Relaxed surfaces of SmPd2Pb (Pmma)

Miller indices refer to the conventional cell with roughly a = 5.7 Å, b = 4.3 Å, c = 7.2 Å. A slab's termination, or an adsorbate's site, needn't be the most stable one. Unless it was free, the lattice is the bulk crystal's, which may come from another functional.

A (100) slab with C added as an adsorbate (1 C, 8 Pb, 16 Pd and 8 Sm atoms), relaxed in RPBE with the first 23 atoms held:
33
Lattice="7.3897 0 0 0 8.6914 0 0 0 27.1547" pbc="T T F"
Pd 0.199 2.173 6.776
Pb 4.439 2.173 7.569
Pb 4.513 6.519 7.754
Pd 6.136 0.02 7.977
Pd 6.136 4.326 7.977
Sm 1.687 0.094 8.152
Sm 1.687 4.252 8.152
Pd 7.354 6.519 9.369
Pd 7.299 2.173 9.5
Pb 2.914 2.173 10.777
Sm 5.612 4.376 10.826
Pb 2.829 6.519 10.766
Sm 5.612 8.661 10.826
Pd 1.148 0.016 10.938
Pd 1.148 4.33 10.938
Pd -0.001 6.519 12.304
Pd 0.001 2.173 12.351
Pd 6.242 4.362 13.717
Pd 6.242 8.675 13.717
Sm 1.778 0.031 13.829
Sm 1.778 4.315 13.829
Pb 4.561 2.173 13.889
Pb 4.476 6.519 13.877
Pd 7.382 6.519 15.103
Pd 0.113 2.173 15.331
Sm 5.69 4.398 16.528
Sm 5.69 8.639 16.528
Pd 1.222 4.568 16.745
Pd 1.222 8.469 16.745
Pb 2.745 2.173 16.813
C 0.42 6.519 17.089
Pb 3.165 6.519 17.421
Pd 6.375 6.519 18.432

A (100) slab with C added as an adsorbate (1 C, 8 Pb, 16 Pd and 8 Sm atoms), relaxed in RPBE with the first 23 atoms held:
33
Lattice="7.3897 0 0 0 8.6914 0 0 0 27.1547" pbc="T T F"
Pd 0.199 2.173 6.776
Pb 4.439 2.173 7.569
Pb 4.513 6.519 7.754
Pd 6.136 0.02 7.977
Pd 6.136 4.326 7.977
Sm 1.687 0.094 8.152
Sm 1.687 4.252 8.152
Pd 7.354 6.519 9.369
Pd 7.299 2.173 9.5
Pb 2.914 2.173 10.777
Sm 5.612 4.376 10.826
Pb 2.829 6.519 10.766
Sm 5.612 8.661 10.826
Pd 1.148 0.016 10.938
Pd 1.148 4.33 10.938
Pd -0.001 6.519 12.304
Pd 0.001 2.173 12.351
Pd 6.242 4.362 13.717
Pd 6.242 8.675 13.717
Sm 1.778 0.031 13.829
Sm 1.778 4.315 13.829
Pb 4.561 2.173 13.889
Pb 4.476 6.519 13.877
Pd 0.089 6.519 15.132
Pd 0.131 2.173 15.264
Sm 5.55 4.424 16.542
Sm 5.55 8.613 16.542
Pd 1.299 4.468 16.666
Pd 1.299 8.569 16.666
Pb 2.752 2.173 16.862
C 5.122 6.519 17.636
Pb 2.825 6.519 17.905
Pd 7.145 6.519 17.919

A (100) slab (8 Pb, 16 Pd and 8 Sm atoms), relaxed in RPBE with the first 23 atoms held:
32
Lattice="7.3897 0 0 0 8.6914 0 0 0 27.1547" pbc="T T F"
Pd 0.199 2.173 6.776
Pb 4.439 2.173 7.569
Pb 4.513 6.519 7.754
Pd 6.136 0.02 7.977
Pd 6.136 4.326 7.977
Sm 1.687 0.094 8.152
Sm 1.687 4.252 8.152
Pd 7.354 6.519 9.369
Pd 7.299 2.173 9.5
Pb 2.914 2.173 10.777
Sm 5.612 4.376 10.826
Pb 2.829 6.519 10.766
Sm 5.612 8.661 10.826
Pd 1.148 0.016 10.938
Pd 1.148 4.33 10.938
Pd -0.001 6.519 12.304
Pd 0.001 2.173 12.351
Pd 6.242 4.362 13.717
Pd 6.242 8.675 13.717
Sm 1.778 0.031 13.829
Sm 1.778 4.315 13.829
Pb 4.561 2.173 13.889
Pb 4.476 6.519 13.877
Pd 0.091 6.519 15.155
Pd 0.041 2.173 15.284
Sm 5.688 4.439 16.494
Sm 5.688 8.598 16.494
Pd 1.241 4.369 16.688
Pd 1.241 8.668 16.688
Pb 2.859 2.173 16.885
Pb 2.943 6.519 17.094
Pd 7.175 6.519 17.875

A (100) slab with CH3 added as an adsorbate (1 C, 3 H, 8 Pb, 16 Pd and 8 Sm atoms), relaxed in RPBE with the first 23 atoms held:
36
Lattice="7.3897 0 0 0 8.6914 0 0 0 27.1547" pbc="T T F"
Pd 0.199 2.173 6.776
Pb 4.439 2.173 7.569
Pb 4.513 6.519 7.754
Pd 6.136 0.02 7.977
Pd 6.136 4.326 7.977
Sm 1.687 0.094 8.152
Sm 1.687 4.252 8.152
Pd 7.354 6.519 9.369
Pd 7.299 2.173 9.5
Pb 2.914 2.173 10.777
Sm 5.612 4.376 10.826
Pb 2.829 6.519 10.766
Sm 5.612 8.661 10.826
Pd 1.148 0.016 10.938
Pd 1.148 4.33 10.938
Pd -0.001 6.519 12.304
Pd 0.001 2.173 12.351
Pd 6.242 4.362 13.717
Pd 6.242 8.675 13.717
Sm 1.778 0.031 13.829
Sm 1.778 4.315 13.829
Pb 4.561 2.173 13.889
Pb 4.476 6.519 13.877
Pd 0.118 6.51 15.148
Pd 7.388 2.169 15.271
Sm 5.667 4.484 16.508
Pd 1.249 0.025 16.644
Sm 5.675 8.58 16.591
Pd 1.156 4.319 16.69
Pb 2.894 2.197 16.857
Pb 2.806 6.477 16.968
Pd 7.152 6.541 17.909
H 4.886 7.996 19.032
C 5.965 7.794 19.216
H 6.465 0.074 19.408
H 5.977 7.243 20.169
